Relaxed structures from a DFT study of gaseous MgBr(OH); name: bromo(hydroxo)magnesium

They can include metastable forms and fragments. An ion may have rearranged or come apart. Learned potentials proposed many of the starting structures.

The neutral form of MgBr(OH) (1 Br, 1 H, 1 Mg and 1 O atoms, singlet), relaxed in ωB97X-D3(BJ):
4
pbc="F F F"
Mg -0.174 -0.167 -0.475
Br -0.933 -0.896 -2.542
O 0.394 0.382 1.089
H 0.713 0.681 1.929

The cation of MgBr(OH) (1 Br, 1 H, 1 Mg and 1 O atoms, charge +1, doublet), relaxed in ωB97X-D3(BJ):
4
pbc="F F F"
Mg -0.171 -0.441 -1.313
Br -1.47 -0.917 0.599
O 0.557 0.632 -0.043
H 1.083 0.726 0.757

The anion of MgBr(OH) (1 Br, 1 H, 1 Mg and 1 O atoms, charge -1, doublet), relaxed in ωB97X-D3(BJ):
4
pbc="F F F"
Mg 0.141 -1.071 -0.174
Br -0.94 -0.076 -2.192
O 0.515 0.111 1.232
H 0.283 1.036 1.134
